Relaxed point defects in FeB2 (Pnma)

Each is one defect in a periodic cell, named by the atoms that it adds and removes. Nearby atoms may have rearranged, and its site needn't be the most stable one. Unless it was free, the lattice is the bulk crystal's, which may come from another functional.

One Fe vacancy (B64Fe31, charge -2, atomic moments summing to 1.9 μB), loosely relaxed in r2SCAN:
95
Lattice="0 9.5509 0 9.5762 0 0 4.7881 4.7754 -7.4282" pbc="T T T"
Fe 9.67 5.973 -6.98
B 6.315 7.475 -6.974
B 11.184 7.486 -7.032
B 6.404 9.221 -7.029
B 11.201 9.216 -7.023
Fe 4.879 10.747 -6.97
Fe 9.666 10.747 -6.974
B 6.402 12.269 -7.031
B 11.198 12.272 -7.027
B 6.326 14.012 -6.985
B 11.185 14.003 -7.032
B 4.067 4.514 -6.076
B 4.082 7.427 -6.068
B 8.809 4.447 -5.976
Fe 7.297 5.963 -6.021
Fe 12.085 5.965 -6.047
B 8.807 7.493 -5.975
B 4.014 9.192 -5.984
B 8.802 9.223 -5.969
Fe 7.286 10.746 -6.04
Fe 12.071 10.745 -6.037
B 4.014 12.297 -5.988
B 8.804 12.268 -5.972
B 5.55 5.104 -5.277
B 5.551 6.84 -5.27
B 10.354 5.11 -5.179
B 10.354 6.832 -5.179
B 5.556 9.879 -5.184
B 10.351 9.881 -5.179
B 5.557 11.615 -5.183
B 10.352 11.609 -5.179
Fe 7.095 3.582 -5.105
Fe 11.869 3.588 -5.113
Fe 7.092 8.361 -5.106
Fe 11.869 8.359 -5.112
Fe 4.693 3.592 -4.174
Fe 9.489 3.578 -4.183
Fe 4.693 8.358 -4.166
Fe 9.487 8.355 -4.179
B 3.171 5.113 -4.138
B 7.954 5.109 -4.111
B 3.174 6.833 -4.139
B 7.954 6.83 -4.112
B 3.169 9.878 -4.113
B 7.949 9.882 -4.114
B 3.171 11.616 -4.109
B 7.956 11.611 -4.111
B 6.41 2.72 -3.315
B 11.195 2.723 -3.308
B 6.407 4.455 -3.331
B 11.205 4.453 -3.32
Fe 4.877 5.973 -3.263
Fe 9.672 5.976 -3.252
B 6.401 7.482 -3.34
B 11.207 7.489 -3.323
B 6.414 9.217 -3.311
B 11.196 9.219 -3.307
Fe 9.671 10.747 -3.275
Fe 4.892 10.75 -3.254
B 4.023 2.723 -2.263
B 4.005 4.45 -2.258
B 8.806 4.439 -2.268
Fe 2.496 5.971 -2.327
Fe 7.28 5.968 -2.324
B 4.01 7.494 -2.263
B 8.805 7.502 -2.272
B 4.022 9.219 -2.265
Fe 2.5 10.745 -2.317
Fe 7.304 10.745 -2.314
B 8.813 2.702 -2.221
B 8.812 9.24 -2.215
B 5.569 2.06 -1.458
B 10.358 2.051 -1.474
B 5.559 5.104 -1.472
B 10.352 5.106 -1.471
B 5.558 6.835 -1.469
B 10.35 6.834 -1.469
B 5.569 9.882 -1.46
B 10.361 9.889 -1.472
Fe 2.289 3.575 -1.392
Fe 7.082 3.586 -1.385
Fe 2.29 8.365 -1.39
Fe 7.085 8.353 -1.383
Fe 4.69 3.583 -0.462
Fe 9.485 3.582 -0.472
Fe 4.69 8.354 -0.463
Fe 9.479 8.354 -0.473
B 3.109 0.331 -0.362
B 3.108 2.061 -0.358
B 3.156 5.104 -0.405
B 7.949 5.108 -0.396
B 3.158 6.836 -0.403
B 7.948 6.831 -0.394
B 7.989 0.307 -0.332
B 7.986 2.082 -0.331

One Fe vacancy (B64Fe31, charge +1, atomic moments summing to 1 μB), loosely relaxed in r2SCAN:
95
Lattice="0 9.5509 0 9.5762 0 0 4.7881 4.7754 -7.4282" pbc="T T T"
Fe 9.663 5.972 -6.971
B 6.366 7.498 -6.987
B 11.179 7.485 -7.025
B 6.407 9.232 -7.034
B 11.197 9.22 -7.025
Fe 4.878 10.747 -6.973
Fe 9.666 10.747 -6.972
B 6.406 12.257 -7.039
B 11.194 12.267 -7.027
B 6.371 13.991 -6.987
B 11.181 14.002 -7.026
B 3.997 4.482 -6.067
B 4.034 7.437 -6.063
B 8.803 4.444 -5.975
Fe 7.27 5.967 -6.024
Fe 12.1 5.963 -6.033
B 8.802 7.496 -5.974
B 4.01 9.198 -5.993
B 8.799 9.226 -5.97
Fe 7.277 10.746 -6.034
Fe 12.073 10.743 -6.037
B 4.01 12.283 -5.995
B 8.799 12.265 -5.973
B 5.604 5.113 -5.181
B 10.345 5.105 -5.18
B 5.58 6.84 -5.203
B 10.346 6.836 -5.179
B 5.552 9.876 -5.182
B 10.352 9.879 -5.185
B 5.55 11.609 -5.181
B 10.353 11.613 -5.185
Fe 7.086 3.586 -5.098
Fe 11.879 3.589 -5.107
Fe 7.089 8.358 -5.102
Fe 11.879 8.352 -5.11
Fe 4.692 3.607 -4.211
Fe 9.489 3.581 -4.181
Fe 4.69 8.345 -4.184
Fe 9.488 8.355 -4.178
B 3.177 5.113 -4.127
B 7.955 5.106 -4.104
B 3.18 6.832 -4.127
B 7.957 6.838 -4.104
B 3.172 9.88 -4.119
B 7.951 9.88 -4.115
B 3.172 11.61 -4.114
B 7.954 11.612 -4.112
B 6.409 2.716 -3.314
B 11.204 2.728 -3.322
B 6.408 4.453 -3.312
B 11.204 4.464 -3.326
Fe 4.881 5.975 -3.252
Fe 9.674 5.973 -3.25
B 6.403 7.485 -3.322
B 11.204 7.478 -3.329
B 6.41 9.224 -3.312
B 11.206 9.212 -3.323
Fe 9.663 10.748 -3.279
Fe 4.873 10.758 -3.25
B 4.025 2.726 -2.256
B 8.797 4.442 -2.262
B 4.005 4.457 -2.257
Fe 2.495 5.971 -2.324
Fe 7.285 5.969 -2.317
B 4.008 7.489 -2.257
B 8.795 7.499 -2.266
B 4.024 9.219 -2.257
Fe 2.478 10.744 -2.291
Fe 7.293 10.744 -2.299
B 8.78 2.699 -2.234
B 8.779 9.243 -2.23
B 10.38 2.14 -1.607
B 10.38 9.802 -1.606
B 5.563 5.102 -1.465
B 10.352 5.104 -1.459
B 5.562 6.836 -1.462
B 10.351 6.839 -1.458
B 5.566 2.061 -1.447
Fe 2.295 3.58 -1.399
Fe 7.083 3.579 -1.385
Fe 2.293 8.361 -1.396
Fe 7.085 8.361 -1.384
B 5.565 9.883 -1.449
Fe 9.499 3.544 -0.473
Fe 4.69 3.582 -0.461
Fe 4.691 8.356 -0.462
Fe 9.496 8.395 -0.469
B 3.118 0.331 -0.363
B 3.118 2.061 -0.361
B 3.166 5.107 -0.404
B 7.952 5.103 -0.396
B 3.167 6.835 -0.401
B 7.952 6.835 -0.395
B 7.982 0.306 -0.333
B 7.983 2.084 -0.327

One Fe vacancy (B64Fe31, charge -1, atomic moments summing to 2.9 μB), loosely relaxed in r2SCAN:
95
Lattice="0 9.5509 0 9.5762 0 0 4.7881 4.7754 -7.4282" pbc="T T T"
Fe 9.663 5.972 -6.976
B 6.33 7.487 -6.99
B 11.181 7.487 -7.028
B 6.401 9.227 -7.033
B 11.198 9.218 -7.025
Fe 4.878 10.748 -6.975
Fe 9.665 10.748 -6.973
B 6.4 12.264 -7.033
B 11.196 12.271 -7.027
B 6.334 14.002 -6.989
B 11.184 14.003 -7.025
B 4.064 4.503 -6.073
B 4.06 7.442 -6.074
B 8.801 4.446 -5.976
Fe 7.273 5.971 -6.025
Fe 12.104 5.969 -6.042
B 8.803 7.495 -5.977
B 4.011 9.199 -5.991
B 8.801 9.225 -5.97
Fe 7.283 10.743 -6.038
Fe 12.07 10.744 -6.039
B 4.013 12.294 -5.99
B 8.802 12.267 -5.97
B 5.557 5.095 -5.246
B 10.349 5.105 -5.187
B 5.558 6.846 -5.248
B 10.349 6.837 -5.186
B 5.554 9.878 -5.187
B 10.353 9.881 -5.181
B 5.556 11.613 -5.184
B 10.353 11.611 -5.18
Fe 7.092 3.583 -5.102
Fe 11.871 3.592 -5.111
Fe 7.096 8.359 -5.104
Fe 11.875 8.353 -5.112
Fe 4.695 3.589 -4.173
Fe 9.49 3.583 -4.182
Fe 4.693 8.35 -4.174
Fe 9.488 8.353 -4.181
B 3.177 5.109 -4.131
B 7.95 5.108 -4.11
B 3.178 6.832 -4.131
B 7.952 6.833 -4.108
B 3.17 9.88 -4.113
B 7.955 9.882 -4.113
B 3.172 11.615 -4.109
B 7.958 11.612 -4.109
B 6.412 2.716 -3.312
B 11.194 2.723 -3.307
B 6.406 4.455 -3.326
B 11.208 4.455 -3.322
Fe 4.878 5.973 -3.253
Fe 9.674 5.973 -3.263
B 6.404 7.484 -3.329
B 11.208 7.486 -3.325
B 6.415 9.222 -3.31
B 11.195 9.217 -3.307
Fe 4.898 10.746 -3.255
Fe 9.672 10.747 -3.28
B 4.021 2.719 -2.261
B 4.006 4.449 -2.256
B 8.804 4.442 -2.271
Fe 2.496 5.97 -2.325
Fe 7.282 5.969 -2.322
B 4.009 7.492 -2.257
B 8.804 7.499 -2.275
B 4.019 9.22 -2.26
Fe 2.497 10.744 -2.319
Fe 7.305 10.743 -2.295
B 8.814 2.703 -2.225
B 8.813 9.239 -2.221
B 5.567 2.06 -1.455
B 10.361 2.057 -1.492
B 5.56 5.103 -1.468
B 10.354 5.107 -1.471
B 5.559 6.835 -1.465
B 10.353 6.835 -1.469
B 5.566 9.882 -1.457
B 10.363 9.884 -1.489
Fe 2.292 3.577 -1.392
Fe 7.082 3.582 -1.385
Fe 2.291 8.363 -1.393
Fe 7.083 8.358 -1.388
Fe 4.688 3.581 -0.462
Fe 9.48 3.58 -0.479
Fe 4.692 8.356 -0.461
Fe 9.481 8.357 -0.48
B 3.108 0.33 -0.366
B 3.111 2.06 -0.364
B 3.158 5.105 -0.404
B 7.948 5.108 -0.398
B 3.159 6.837 -0.402
B 7.948 6.833 -0.395
B 7.985 0.299 -0.332
B 7.986 2.09 -0.331

One Fe vacancy (B64Fe31, charge -3, atomic moments summing to 1 μB), loosely relaxed in r2SCAN:
95
Lattice="0 9.5509 0 9.5762 0 0 4.7881 4.7754 -7.4282" pbc="T T T"
Fe 9.676 5.974 -6.983
B 11.187 7.486 -7.03
B 6.402 9.212 -7.032
B 11.202 9.216 -7.024
Fe 4.881 10.749 -6.972
Fe 9.665 10.748 -6.975
B 6.401 12.285 -7.028
B 11.199 12.275 -7.026
B 11.187 14.003 -7.027
B 6.213 4.482 -6.894
B 6.244 7.464 -6.919
B 4.161 4.521 -6.106
Fe 12.107 5.967 -6.059
B 4.138 7.43 -6.091
B 8.802 4.45 -5.976
Fe 7.317 5.97 -6.006
B 8.807 7.492 -5.977
B 4.021 9.191 -5.985
B 8.802 9.222 -5.971
Fe 7.285 10.744 -6.043
Fe 12.069 10.745 -6.038
B 4.023 12.305 -5.986
B 8.801 12.27 -5.972
B 5.559 5.1 -5.262
B 5.562 6.848 -5.262
B 10.364 5.107 -5.188
B 10.362 6.831 -5.187
B 5.556 9.882 -5.189
B 10.352 9.882 -5.18
B 5.557 11.613 -5.188
B 10.351 11.61 -5.18
Fe 7.088 3.574 -5.097
Fe 11.869 3.587 -5.111
Fe 7.093 8.367 -5.1
Fe 11.872 8.356 -5.113
Fe 4.7 3.561 -4.159
Fe 9.486 3.579 -4.185
Fe 4.7 8.375 -4.162
Fe 9.488 8.356 -4.184
B 3.176 5.107 -4.139
B 7.955 5.109 -4.113
B 3.179 6.831 -4.142
B 7.957 6.83 -4.111
B 3.168 9.878 -4.115
B 7.949 9.884 -4.112
B 3.172 11.62 -4.111
B 7.953 11.61 -4.108
B 6.409 2.719 -3.306
B 11.198 2.722 -3.313
B 11.208 4.45 -3.324
B 6.4 4.454 -3.341
Fe 4.883 5.972 -3.273
Fe 9.676 5.975 -3.259
B 6.399 7.481 -3.349
B 11.211 7.49 -3.326
B 6.414 9.217 -3.305
B 11.199 9.217 -3.31
Fe 4.893 10.746 -3.252
Fe 9.67 10.746 -3.274
B 4.021 2.723 -2.266
B 4.006 4.445 -2.265
B 8.807 4.442 -2.275
Fe 2.499 5.968 -2.334
Fe 7.277 5.968 -2.327
B 4.008 7.495 -2.266
B 8.808 7.499 -2.28
B 4.021 9.215 -2.266
Fe 2.499 10.744 -2.313
Fe 7.304 10.743 -2.306
B 8.814 2.704 -2.22
B 8.813 9.237 -2.217
B 5.563 2.059 -1.457
B 10.357 2.051 -1.472
B 5.554 5.104 -1.473
B 10.359 5.107 -1.48
B 5.554 6.835 -1.469
B 10.359 6.835 -1.482
B 5.562 9.882 -1.458
B 10.363 9.887 -1.474
Fe 2.29 3.569 -1.392
Fe 7.08 3.585 -1.385
Fe 2.291 8.371 -1.397
Fe 7.081 8.355 -1.385
Fe 4.687 3.582 -0.461
Fe 9.478 3.598 -0.486
Fe 9.475 8.336 -0.49
Fe 4.688 8.354 -0.462
B 3.148 5.104 -0.406
B 7.947 5.111 -0.398
B 3.147 6.84 -0.403
B 7.947 6.831 -0.394
B 3.074 0.326 -0.34
B 7.99 0.301 -0.338
B 3.084 2.059 -0.345
B 7.991 2.088 -0.337

One B vacancy (B63Fe32, charge +1, atomic moments summing to 2 μB), loosely relaxed in r2SCAN:
95
Lattice="0 9.5509 0 9.5762 0 0 4.7881 4.7754 -7.4282" pbc="T T T"
B 6.405 9.248 -7.051
Fe 9.661 5.97 -6.967
B 6.425 7.51 -7.034
B 11.197 7.489 -7.032
B 11.2 9.222 -7.027
Fe 4.88 10.75 -6.97
Fe 9.67 10.744 -6.975
B 6.411 12.268 -7.01
B 11.196 12.264 -7.023
B 6.413 13.994 -7.015
B 11.193 13.997 -7.031
Fe 4.911 5.957 -6.937
B 8.791 4.447 -5.958
Fe 7.264 5.958 -6.009
Fe 12.057 5.968 -6.035
B 3.962 7.491 -5.973
B 8.799 7.49 -5.96
B 4.001 9.233 -5.965
B 8.8 9.224 -5.968
Fe 7.286 10.738 -6.041
Fe 12.066 10.74 -6.036
B 8.802 12.26 -5.965
B 3.913 4.452 -5.944
B 4.026 12.275 -5.948
B 5.588 7.016 -5.384
B 10.341 5.102 -5.166
B 10.343 6.835 -5.17
B 5.56 9.892 -5.174
B 10.351 9.877 -5.178
B 5.576 11.632 -5.169
B 10.348 11.608 -5.178
Fe 7.105 3.556 -5.105
Fe 11.843 3.572 -5.105
Fe 7.083 8.368 -5.106
Fe 11.868 8.361 -5.102
Fe 4.694 3.599 -4.168
Fe 9.479 3.577 -4.166
B 3.21 5.107 -4.185
Fe 4.703 8.353 -4.185
Fe 9.484 8.358 -4.172
B 7.932 5.099 -4.123
B 3.166 6.845 -4.11
B 7.955 6.832 -4.113
B 3.164 9.883 -4.115
B 7.958 9.878 -4.111
B 3.167 11.617 -4.109
B 7.962 11.607 -4.11
B 6.413 2.698 -3.341
B 11.194 2.718 -3.31
B 6.423 4.427 -3.296
B 11.208 4.455 -3.336
Fe 4.894 5.954 -3.273
Fe 9.67 5.97 -3.253
B 6.409 7.496 -3.292
B 11.194 7.487 -3.315
B 6.409 9.228 -3.309
B 11.198 9.221 -3.307
Fe 4.882 10.743 -3.256
Fe 9.668 10.742 -3.254
B 4.006 2.71 -2.251
B 8.798 2.712 -2.252
B 8.796 4.445 -2.257
Fe 2.496 5.964 -2.329
Fe 7.284 5.965 -2.327
B 4.008 7.477 -2.255
B 4.009 9.22 -2.251
Fe 2.491 10.743 -2.315
Fe 7.282 10.739 -2.318
B 4.001 4.463 -2.216
B 8.802 7.49 -2.244
B 8.798 9.222 -2.244
B 5.564 2.062 -1.467
B 10.344 2.062 -1.475
B 5.584 5.095 -1.474
B 10.35 5.107 -1.464
B 5.577 6.834 -1.475
B 10.353 6.841 -1.461
B 5.564 9.875 -1.463
B 10.352 9.87 -1.467
Fe 2.29 3.58 -1.395
Fe 7.082 3.582 -1.391
Fe 2.293 8.359 -1.388
Fe 7.085 8.358 -1.39
Fe 4.695 3.578 -0.458
Fe 9.484 3.58 -0.461
Fe 4.693 8.352 -0.465
B 3.163 0.324 -0.388
B 7.949 0.329 -0.398
B 3.169 2.058 -0.4
B 7.953 2.059 -0.395
B 3.171 5.106 -0.415
B 7.955 5.102 -0.4
B 3.166 6.838 -0.405
B 7.953 6.838 -0.397
Fe 9.485 8.356 -0.441

One B vacancy (B63Fe32, charge -1, atomic moments summing to 2 μB), loosely relaxed in r2SCAN:
95
Lattice="0 9.5509 0 9.5762 0 0 4.7881 4.7754 -7.4282" pbc="T T T"
B 6.408 9.246 -7.051
Fe 4.907 5.972 -6.959
Fe 9.667 5.968 -6.966
B 6.425 7.517 -7.041
B 11.194 7.491 -7.031
B 11.198 9.222 -7.03
Fe 4.879 10.75 -6.972
Fe 9.669 10.745 -6.971
B 6.412 12.279 -7.007
B 11.197 12.267 -7.022
B 6.405 14.003 -7.008
B 11.199 13.994 -7.025
B 8.784 4.446 -5.959
Fe 7.267 5.978 -6.017
Fe 12.068 5.967 -6.033
B 3.977 7.494 -5.984
B 8.802 7.496 -5.969
B 4.004 9.23 -5.971
B 8.802 9.226 -5.969
Fe 7.28 10.736 -6.04
Fe 12.066 10.737 -6.035
B 4.048 12.294 -5.956
B 8.8 12.266 -5.967
B 4.003 4.47 -5.885
B 5.588 6.981 -5.35
B 10.345 5.098 -5.172
B 10.346 6.831 -5.172
B 5.556 9.893 -5.178
B 10.351 9.879 -5.176
B 5.574 11.632 -5.171
B 10.349 11.611 -5.174
Fe 7.095 3.555 -5.103
Fe 11.856 3.57 -5.108
Fe 7.087 8.369 -5.11
Fe 11.871 8.356 -5.103
Fe 4.658 3.543 -4.152
Fe 9.486 3.579 -4.169
B 3.233 5.095 -4.17
Fe 4.706 8.347 -4.188
Fe 9.485 8.356 -4.173
B 7.912 5.097 -4.124
B 3.17 6.834 -4.104
B 7.947 6.829 -4.113
B 3.162 9.88 -4.115
B 7.955 9.884 -4.111
B 3.167 11.609 -4.103
B 7.95 11.614 -4.106
B 6.393 2.705 -3.341
B 11.196 2.72 -3.312
B 6.39 4.428 -3.322
B 11.216 4.455 -3.338
Fe 4.893 5.969 -3.263
Fe 9.663 5.973 -3.256
B 6.409 7.494 -3.311
B 11.196 7.485 -3.314
B 6.41 9.225 -3.311
B 11.201 9.217 -3.307
Fe 4.882 10.724 -3.252
Fe 9.668 10.743 -3.255
B 4.012 2.717 -2.265
B 8.799 2.716 -2.258
B 4.016 4.436 -2.273
B 8.792 4.447 -2.264
Fe 2.492 5.964 -2.325
Fe 7.279 5.964 -2.325
B 4.008 7.485 -2.257
Fe 2.488 10.744 -2.318
Fe 7.28 10.739 -2.315
B 8.799 7.492 -2.249
B 4.013 9.215 -2.247
B 8.801 9.222 -2.247
B 5.558 2.056 -1.466
B 10.348 2.062 -1.472
B 5.563 5.102 -1.464
B 10.347 5.109 -1.465
B 5.562 6.832 -1.462
B 10.35 6.839 -1.461
B 5.56 9.875 -1.457
B 10.347 9.879 -1.46
Fe 2.292 3.584 -1.388
Fe 7.083 3.583 -1.392
Fe 2.295 8.36 -1.388
Fe 7.085 8.357 -1.389
Fe 4.694 3.579 -0.46
Fe 9.479 3.58 -0.465
Fe 4.696 8.35 -0.459
B 3.161 0.328 -0.386
B 7.951 0.33 -0.395
B 3.17 2.059 -0.395
B 7.945 2.059 -0.394
B 3.171 5.109 -0.412
B 7.948 5.109 -0.401
B 3.164 6.837 -0.398
B 7.956 6.841 -0.39
Fe 9.488 8.359 -0.449

One B vacancy (B63Fe32, charge -2, atomic moments summing to 1 μB), loosely relaxed in r2SCAN:
95
Lattice="0 9.5509 0 9.5762 0 0 4.7881 4.7754 -7.4282" pbc="T T T"
Fe 4.856 5.983 -7.005
Fe 9.67 5.969 -6.969
B 6.391 7.481 -7.044
B 11.2 7.491 -7.036
B 6.407 9.223 -7.034
B 11.201 9.222 -7.032
Fe 9.668 10.746 -6.968
Fe 4.879 10.757 -6.969
B 6.415 12.286 -7.004
B 11.201 12.272 -7.023
B 6.388 14.014 -7
B 11.204 13.999 -7.025
B 8.775 4.455 -5.958
Fe 7.265 5.986 -6.016
Fe 12.067 5.972 -6.034
B 3.998 7.488 -5.987
B 8.795 7.49 -5.971
B 4.014 9.225 -5.972
B 8.801 9.222 -5.97
Fe 7.281 10.737 -6.04
Fe 12.064 10.739 -6.036
B 4.057 12.312 -5.953
B 8.801 12.272 -5.968
B 4.076 4.507 -5.879
B 5.564 6.868 -5.302
B 10.352 5.1 -5.176
B 10.348 6.831 -5.175
B 5.558 9.888 -5.179
B 10.35 9.881 -5.176
B 5.572 11.63 -5.168
B 10.351 11.613 -5.174
Fe 7.101 3.552 -5.101
Fe 11.864 3.572 -5.112
Fe 7.087 8.37 -5.111
Fe 11.873 8.357 -5.105
Fe 9.484 3.582 -4.17
B 3.238 5.097 -4.169
Fe 4.706 8.334 -4.19
Fe 9.486 8.356 -4.176
Fe 4.662 3.546 -4.142
B 7.91 5.101 -4.129
B 3.169 6.831 -4.105
B 7.942 6.828 -4.122
B 3.163 9.88 -4.118
B 7.949 9.882 -4.113
B 3.167 11.611 -4.105
B 7.947 11.612 -4.104
B 6.395 2.709 -3.337
B 11.198 2.721 -3.312
B 6.394 4.434 -3.33
B 11.218 4.455 -3.338
Fe 4.898 5.965 -3.255
Fe 9.663 5.975 -3.258
B 6.412 7.49 -3.322
B 11.197 7.487 -3.315
B 6.409 9.219 -3.312
B 11.202 9.218 -3.309
Fe 4.879 10.721 -3.254
Fe 9.667 10.745 -3.256
B 4.011 2.715 -2.264
B 8.801 2.72 -2.257
B 4.015 4.436 -2.266
B 8.793 4.45 -2.265
Fe 2.49 5.966 -2.322
Fe 7.277 5.966 -2.324
B 4.012 7.484 -2.252
B 8.8 7.493 -2.25
Fe 2.492 10.742 -2.325
Fe 7.276 10.739 -2.326
B 4.012 9.214 -2.247
B 8.804 9.222 -2.249
B 5.558 2.056 -1.469
B 10.348 2.06 -1.457
B 5.56 5.102 -1.464
B 10.347 5.112 -1.467
B 5.56 6.831 -1.459
B 10.35 6.842 -1.461
B 5.561 9.876 -1.46
Fe 2.293 3.584 -1.392
Fe 7.08 3.587 -1.395
Fe 2.295 8.362 -1.386
Fe 7.087 8.359 -1.39
B 10.345 9.891 -1.449
Fe 4.694 3.577 -0.46
Fe 9.478 3.601 -0.469
Fe 4.697 8.351 -0.46
B 3.154 0.331 -0.379
B 7.95 0.336 -0.4
B 3.159 2.059 -0.381
B 7.953 2.062 -0.407
B 3.163 5.105 -0.405
B 7.95 5.112 -0.402
B 3.16 6.835 -0.398
B 7.957 6.843 -0.391
Fe 9.488 8.36 -0.45

One interstitial Fe atom (B64Fe33, charge +2, atomic moments summing to 4 μB), loosely relaxed in r2SCAN:
97
Lattice="0 9.5509 0 9.5762 0 0 4.7881 4.7754 -7.4282" pbc="T T T"
B 6.411 7.489 -7.075
B 6.412 9.221 -7.072
Fe 4.884 5.965 -6.996
Fe 9.661 5.955 -7.012
B 11.18 7.492 -7.049
B 11.184 9.217 -7.049
Fe 4.883 10.747 -6.993
Fe 9.66 10.76 -7.013
B 6.414 12.27 -7.04
B 6.416 13.991 -7.038
B 11.104 4.447 -6.915
B 11.103 12.259 -6.92
Fe 7.279 5.964 -6.073
B 8.825 7.482 -6.074
B 8.822 9.229 -6.076
Fe 7.28 10.747 -6.072
B 8.78 4.443 -5.991
Fe 12.075 5.982 -6.027
B 4.028 7.493 -6
B 4.026 9.218 -5.996
Fe 12.076 10.723 -6.028
B 8.78 12.268 -5.993
B 4.008 4.455 -5.942
B 4.009 12.257 -5.943
B 5.568 5.095 -5.198
B 10.342 5.086 -5.206
B 5.581 6.825 -5.199
B 10.368 6.801 -5.226
Fe 7.083 8.358 -5.209
B 5.581 9.885 -5.199
B 10.366 9.911 -5.229
B 5.568 11.617 -5.195
B 10.342 11.625 -5.209
Fe 7.073 3.581 -5.121
Fe 11.857 3.582 -5.085
Fe 11.925 8.356 -5.149
Fe 9.601 8.357 -4.432
B 8.019 6.799 -4.285
B 8.016 9.914 -4.285
Fe 4.69 3.579 -4.19
Fe 9.471 3.578 -4.185
Fe 4.706 8.353 -4.203
B 3.166 5.106 -4.126
B 7.955 5.088 -4.135
B 3.159 6.845 -4.123
B 3.158 9.867 -4.127
B 3.166 11.606 -4.124
B 7.955 11.626 -4.131
B 6.355 7.456 -3.425
B 11.171 7.491 -3.361
B 11.172 9.218 -3.357
B 6.358 9.258 -3.432
B 6.396 2.712 -3.334
B 11.184 2.713 -3.322
B 6.399 4.446 -3.333
B 11.186 4.448 -3.321
Fe 4.873 5.972 -3.287
Fe 9.658 5.975 -3.264
Fe 4.873 10.743 -3.287
Fe 9.658 10.739 -3.265
Fe 8.185 8.356 -2.9
B 4.016 2.714 -2.287
B 8.79 2.714 -2.284
B 4.015 4.448 -2.286
B 8.79 4.447 -2.282
Fe 2.496 5.966 -2.348
Fe 7.253 5.97 -2.344
B 4.013 7.491 -2.286
B 4.011 9.22 -2.286
Fe 2.496 10.743 -2.348
Fe 7.251 10.738 -2.344
B 8.821 6.915 -1.633
B 8.82 9.801 -1.629
B 5.563 2.06 -1.493
B 10.38 2.081 -1.5
B 5.564 5.101 -1.495
B 10.38 5.079 -1.5
B 5.512 6.822 -1.46
B 5.511 9.889 -1.461
Fe 2.302 3.582 -1.426
Fe 7.089 3.582 -1.409
B 0.93 6.831 -1.432
Fe 2.287 8.357 -1.429
B 10.506 9.878 -1.444
Fe 6.941 8.358 -1.199
Fe 4.697 3.579 -0.509
Fe 9.486 3.578 -0.496
Fe 4.636 8.353 -0.467
B 3.163 0.329 -0.432
B 3.173 2.065 -0.429
B 7.951 2.091 -0.362
B 3.172 5.097 -0.43
B 7.95 5.073 -0.37
B 3.165 6.832 -0.431
Fe 9.462 8.352 -0.426
B 7.854 0.291 -0.215
B 7.859 6.872 -0.213

One interstitial Fe atom (B64Fe33, charge +4, atomic moments summing to 2 μB), loosely relaxed in r2SCAN:
97
Lattice="0 9.5509 0 9.5762 0 0 4.7881 4.7754 -7.4282" pbc="T T T"
B 6.411 7.49 -7.071
B 11.182 7.491 -7.055
B 6.411 9.221 -7.068
B 11.187 9.219 -7.054
Fe 4.881 5.961 -7.008
Fe 9.663 5.957 -7.012
Fe 4.881 10.753 -7.009
Fe 9.661 10.756 -7.014
B 6.41 12.271 -7.042
B 6.413 13.993 -7.039
B 11.09 4.449 -6.906
B 11.089 12.259 -6.908
Fe 7.279 5.968 -6.071
B 8.825 7.482 -6.075
B 8.822 9.23 -6.076
Fe 7.278 10.745 -6.071
B 8.777 4.446 -5.988
Fe 12.074 5.982 -6.026
B 4.029 7.492 -6.003
B 4.027 9.22 -5.999
Fe 12.075 10.724 -6.024
B 8.775 12.264 -5.991
B 4.009 4.459 -5.94
B 4.011 12.253 -5.941
B 5.569 5.093 -5.204
B 10.346 5.086 -5.206
B 5.582 6.825 -5.204
B 10.377 6.815 -5.235
Fe 7.1 8.358 -5.181
B 5.581 9.886 -5.204
B 10.375 9.897 -5.239
B 5.57 11.619 -5.199
B 10.345 11.626 -5.212
Fe 7.071 3.581 -5.125
Fe 11.857 3.582 -5.089
Fe 11.919 8.357 -5.149
Fe 9.59 8.357 -4.399
B 8.024 6.796 -4.279
B 8.022 9.915 -4.28
Fe 4.689 3.579 -4.195
Fe 9.469 3.578 -4.185
Fe 4.712 8.354 -4.21
B 3.167 5.105 -4.126
B 7.956 5.082 -4.138
B 3.162 6.846 -4.126
B 3.163 9.867 -4.129
B 3.167 11.607 -4.123
B 7.955 11.629 -4.135
B 6.348 7.453 -3.419
B 11.178 7.491 -3.36
B 11.181 9.219 -3.356
B 6.353 9.26 -3.428
B 6.392 2.71 -3.336
B 11.185 2.712 -3.324
B 6.395 4.448 -3.335
B 11.186 4.449 -3.324
Fe 4.874 5.972 -3.291
Fe 9.656 5.977 -3.271
Fe 4.875 10.743 -3.29
Fe 9.655 10.736 -3.273
Fe 8.173 8.353 -2.855
Fe 2.498 10.743 -2.35
B 4.014 2.713 -2.289
B 8.791 2.714 -2.288
B 4.013 4.449 -2.289
B 8.792 4.445 -2.288
Fe 2.498 5.966 -2.35
Fe 7.256 5.984 -2.349
B 4.009 7.491 -2.294
B 4.009 9.221 -2.294
Fe 7.252 10.724 -2.348
B 8.834 6.838 -1.593
B 8.832 9.87 -1.597
B 5.564 2.065 -1.5
B 10.387 2.084 -1.508
B 5.563 5.097 -1.504
B 10.386 5.077 -1.509
B 5.5 6.821 -1.462
B 5.499 9.892 -1.46
Fe 2.303 3.582 -1.425
Fe 7.091 3.583 -1.416
B 0.949 6.835 -1.438
Fe 2.292 8.358 -1.427
B 0.947 9.874 -1.45
Fe 6.924 8.356 -1.196
Fe 4.699 3.579 -0.505
Fe 9.489 3.577 -0.497
Fe 4.633 8.353 -0.466
Fe 9.442 8.352 -0.461
B 3.16 0.332 -0.431
B 3.172 2.067 -0.431
B 7.955 2.09 -0.366
B 3.171 5.094 -0.431
B 7.953 5.075 -0.372
B 3.162 6.83 -0.431
B 7.85 0.271 -0.195
B 7.85 6.892 -0.192
